Relaxed point defects in SrAu2P4 (Fddd)

Each is one defect in a periodic cell, named by the atoms that it adds and removes. Nearby atoms may have rearranged, and its site needn't be the most stable one. Unless it was free, the lattice is the bulk crystal's, which may come from another functional.

P in place of one Sr atom (Au16P33Sr7, charge -1, atomic moments summing to 1.1 μB), loosely relaxed in r2SCAN:
56
Lattice="6.1818 -9.1842 0 -6.1818 -9.1842 0 3.0909 0 -10.9994" pbc="T T T"
P 0.249 -9.096 -10.053
Au 5.257 -5.761 -10.093
P 1.119 -7.072 -9.969
P 7.325 -6.847 -9.981
Au -0.843 -5.773 -9.956
P 3.241 -4.537 -9.984
P 3.441 -13.561 -9.933
P 4.274 -11.522 -9.927
Au 2.222 -10.366 -9.904
P 6.683 -8.954 -9.893
P 4.279 -2.589 -9.908
Au 2.631 -0.827 -9.769
P -1.533 -8.801 -8.778
Sr 0.778 -3.325 -8.265
Sr 0.779 -12.82 -8.187
Sr 3.912 -8.026 -8.218
Au -0.866 -10.155 -6.718
P 4.253 -13.616 -6.561
P 1.165 -8.939 -6.587
P 3.493 -2.477 -6.566
Au 2.391 -15.057 -6.521
P 3.327 -11.609 -6.523
P 7.354 -9.215 -6.467
P 6.608 -7.151 -6.528
P 0.392 -6.881 -6.517
P 4.397 -4.489 -6.541
Au 5.309 -10.348 -6.405
Au 2.395 -5.707 -6.438
Au -2.324 -8.055 -4.559
Au 3.821 -8.059 -4.55
P -1.162 -13.983 -4.456
P -3.371 -11.442 -4.482
P 2.679 -11.304 -4.45
P 1.8 -9.278 -4.51
P 5.839 -6.848 -4.489
P -0.4 -6.698 -4.479
P -1.247 -4.664 -4.484
Au 0.786 -3.468 -4.528
Au 0.775 -12.669 -4.445
P -4.249 -9.423 -4.422
Sr 2.29 -14.991 -2.789
Sr -0.763 -10.331 -2.8
Sr 2.286 -5.775 -2.779
Sr 5.367 -10.325 -2.748
P -3.55 -9.408 -1.094
P -1.263 -6.863 -1.061
P -0.475 -4.792 -1.089
Au 0.72 -17.187 -0.978
P -1.194 -15.812 -1.04
P -0.323 -13.787 -1.027
Au 3.755 -12.66 -1.02
Au -2.373 -12.622 -1.008
P 1.884 -11.229 -0.998
P 2.826 -9.241 -0.955
P 1.762 -2.258 -1.02
Au 0.79 -8.028 -0.925

P in place of one Sr atom (Au16P33Sr7, charge -3), loosely relaxed in r2SCAN:
56
Lattice="6.1818 -9.1842 0 -6.1818 -9.1842 0 3.0909 0 -10.9994" pbc="T T T"
Au 2.41 -10.358 -10.081
Au 5.35 -5.733 -10.079
P 3.475 -13.588 -9.96
P 4.411 -11.584 -9.986
P 0.362 -9.255 -10.016
P 6.616 -8.934 -9.962
P 7.398 -6.876 -10.01
P 3.329 -4.513 -9.965
P 4.253 -2.507 -9.963
Au 2.398 -1.045 -9.97
P 1.092 -7.182 -9.941
Au -0.888 -5.918 -9.842
Sr 3.883 -8.047 -8.269
Sr 0.748 -3.305 -8.311
Sr 0.777 -12.714 -8.071
P -1.665 -7.592 -7.437
Au 2.569 -15.155 -6.667
Au -0.879 -10.183 -6.664
P 0.528 -16.318 -6.638
P 4.233 -13.47 -6.583
Au 2.151 -5.686 -6.603
P 4.232 -4.56 -6.593
P 3.484 -2.489 -6.626
P 3.289 -11.482 -6.473
P 7.369 -9.238 -6.544
P 1.159 -8.983 -6.517
Au 5.288 -10.276 -6.373
P 0.198 -7.003 -6.422
Au -2.336 -8.046 -4.69
Au 3.879 -8.094 -4.564
P 5.883 -6.863 -4.604
P -1.224 -14.047 -4.547
Au 0.654 -12.634 -4.543
P -3.368 -11.432 -4.542
P -4.25 -9.408 -4.488
P -1.26 -4.595 -4.499
Au 0.782 -3.432 -4.536
P 2.576 -11.291 -4.406
P 1.807 -9.218 -4.426
P -0.404 -6.632 -4.361
Sr 2.31 -15.031 -2.891
Sr -0.852 -10.237 -2.863
Sr 5.416 -10.341 -2.713
Sr 2.344 -5.73 -2.735
P -1.132 -15.852 -1.081
P -0.243 -13.83 -1.07
Au 3.835 -12.66 -1.062
P -4.335 -11.466 -1.061
P 1.944 -11.263 -1.079
P -3.479 -9.44 -1.084
Au 0.787 -17.237 -0.968
Au -2.28 -12.636 -1.038
P 2.809 -9.227 -1.033
Au 0.768 -8.039 -0.978
P -1.272 -6.852 -1.005
P -0.422 -4.82 -1.046

P in place of one Sr atom (Au16P33Sr7, charge +2, atomic moments summing to 0.5 μB), relaxed in r2SCAN:
56
Lattice="6.1818 -9.1842 0 -6.1818 -9.1842 0 3.0909 0 -10.9994" pbc="T T T"
Au 2.459 -10.375 -10.127
P 0.393 -9.258 -10.055
P 4.441 -11.654 -9.978
P 1.14 -7.203 -9.977
P 7.343 -6.944 -9.97
Au -0.837 -5.922 -10.016
P 3.342 -4.506 -9.962
P 4.198 -2.498 -10.031
P 3.488 -13.64 -9.928
P 6.521 -8.973 -9.909
Au 5.37 -5.69 -9.943
Au 2.415 -0.969 -9.736
Sr 0.718 -3.734 -8.274
Sr 0.812 -12.418 -8.213
Sr 3.773 -8.082 -8.208
P -3.307 -8.682 -7.832
Au -1.316 -9.654 -6.943
P 0.365 -16.164 -6.56
P 4.319 -13.647 -6.556
P 3.484 -11.614 -6.558
P 1.013 -9.098 -6.585
P 3.375 -2.432 -6.598
Au 2.389 -14.976 -6.503
Au 5.485 -10.392 -6.547
P 0.463 -6.964 -6.49
P 4.419 -4.366 -6.516
P 7.37 -9.016 -6.426
Au 2.473 -5.732 -6.446
Au 3.76 -8.038 -4.653
P 1.801 -9.362 -4.554
Au 0.916 -3.389 -4.593
Au 0.845 -12.684 -4.482
P -3.28 -11.266 -4.504
P 2.753 -11.341 -4.504
Au -2.265 -7.919 -4.525
P 5.747 -6.788 -4.516
P -0.284 -6.665 -4.451
P -1.087 -4.618 -4.505
P -1.162 -13.887 -4.427
P -4.194 -9.264 -4.423
Sr 5.39 -10.359 -2.857
Sr 2.311 -14.963 -2.758
Sr 2.331 -5.766 -2.763
Sr -0.713 -10.275 -2.734
Au 3.905 -12.721 -1.068
P 1.983 -11.356 -1.064
P -3.483 -9.434 -1.104
P 1.825 -2.26 -1.093
Au 0.765 -17.271 -0.965
P -1.151 -15.899 -0.984
P -0.299 -13.878 -1.005
Au -2.327 -12.666 -0.988
P 2.92 -9.368 -1
P -1.137 -6.905 -1.007
P -0.342 -4.864 -1.048
Au 0.903 -8.097 -0.909

P in place of one Sr atom (Au16P33Sr7, charge -2, atomic moments summing to 0.5 μB), loosely relaxed in r2SCAN:
56
Lattice="6.1818 -9.1842 0 -6.1818 -9.1842 0 3.0909 0 -10.9994" pbc="T T T"
Au 2.366 -10.359 -10.053
Au 5.346 -5.726 -10.091
P 4.378 -11.565 -9.984
P 0.331 -9.219 -9.982
P 6.599 -8.928 -9.969
P 7.389 -6.874 -10.014
P 3.324 -4.516 -9.979
P 4.231 -2.504 -9.968
Au 2.378 -1.044 -9.991
P 3.473 -13.581 -9.948
P 1.108 -7.159 -9.932
Au -0.871 -5.89 -9.824
Sr 0.756 -3.311 -8.36
Sr 3.891 -8.038 -8.289
Sr 0.754 -12.686 -8.172
P -1.625 -7.527 -7.473
Au 2.593 -15.168 -6.683
Au -0.896 -10.17 -6.656
P 0.511 -16.298 -6.632
P 4.315 -13.526 -6.577
Au 2.19 -5.672 -6.604
P 4.255 -4.527 -6.595
P 3.462 -2.472 -6.623
P 3.308 -11.565 -6.509
P 7.35 -9.214 -6.527
P 1.159 -9.001 -6.548
Au 5.286 -10.301 -6.403
P 0.25 -6.996 -6.422
Au -2.332 -8.062 -4.645
Au 3.894 -8.096 -4.59
P 5.885 -6.834 -4.594
P -1.228 -14.02 -4.537
Au 0.673 -12.641 -4.519
P -4.267 -9.401 -4.475
P 1.842 -9.256 -4.469
P -1.265 -4.642 -4.473
Au 0.767 -3.447 -4.523
P 2.785 -2.244 -4.536
P 2.612 -11.325 -4.436
P -0.394 -6.672 -4.372
Sr 2.303 -15.049 -2.802
Sr -0.839 -10.274 -2.821
Sr 5.409 -10.342 -2.705
Sr 2.356 -5.735 -2.724
P -1.135 -15.855 -1.08
P -0.245 -13.834 -1.055
Au 3.818 -12.655 -1.057
P -4.329 -11.457 -1.053
P 1.928 -11.255 -1.075
P -3.481 -9.426 -1.053
P -0.436 -4.816 -1.056
Au 0.77 -17.25 -0.964
Au -2.284 -12.639 -1.018
P 2.794 -9.22 -1.04
Au 0.755 -8.034 -0.987
P -1.285 -6.849 -1.008

P in place of one Au atom (Au15P33Sr8, charge -2), loosely relaxed in r2SCAN:
56
Lattice="6.1818 -9.1842 0 -6.1818 -9.1842 0 3.0909 0 -10.9994" pbc="T T T"
P 3.428 -13.631 -9.967
P 4.292 -11.597 -9.958
Au 2.301 -10.334 -9.989
P 0.308 -9.071 -9.953
P 6.551 -9.053 -9.976
P 7.394 -7.011 -9.965
Au -0.781 -5.739 -9.98
Au 5.404 -5.746 -10.022
P 3.42 -4.464 -9.96
P 4.321 -2.451 -9.986
Au 2.363 -1.133 -10.031
P 1.18 -7.044 -9.945
Sr 3.862 -8.017 -8.252
Sr 0.814 -12.721 -8.159
Sr 0.745 -3.384 -8.209
Sr -2.335 -8.059 -8.019
P 7.288 -9.128 -6.591
P 6.53 -7.06 -6.583
P 3.506 -2.477 -6.594
P 4.229 -13.599 -6.519
P 3.339 -11.59 -6.487
Au -0.717 -10.361 -6.512
Au 5.285 -10.308 -6.461
P 1.202 -9.003 -6.534
P 0.339 -6.976 -6.525
Au 2.318 -5.731 -6.481
P 4.327 -4.523 -6.544
Au 2.333 -14.982 -6.405
P -2.449 -7.936 -4.7
Au 0.825 -3.428 -4.584
P -1.21 -13.973 -4.462
Au 0.713 -12.64 -4.455
P -3.386 -11.364 -4.54
P -4.323 -9.38 -4.549
P 1.851 -9.279 -4.45
Au 3.862 -8.07 -4.525
P 5.839 -6.815 -4.508
P -0.379 -6.682 -4.479
P -1.156 -4.644 -4.481
P 2.65 -11.332 -4.422
Sr -0.935 -9.992 -2.961
Sr 2.426 -15.094 -2.853
Sr 5.405 -10.414 -2.804
Sr 2.319 -5.722 -2.769
P -0.293 -13.903 -1.07
Au -2.27 -12.614 -1.051
P -4.276 -11.378 -1.078
P 1.867 -11.329 -1.05
P -3.45 -9.331 -1.052
P 2.766 -9.314 -1.053
Au 0.751 -17.249 -1.01
P -1.19 -15.922 -1.049
Au 3.824 -12.649 -0.997
Au 0.789 -8.032 -0.974
P -1.201 -6.774 -1.019
P -0.368 -4.733 -1.038
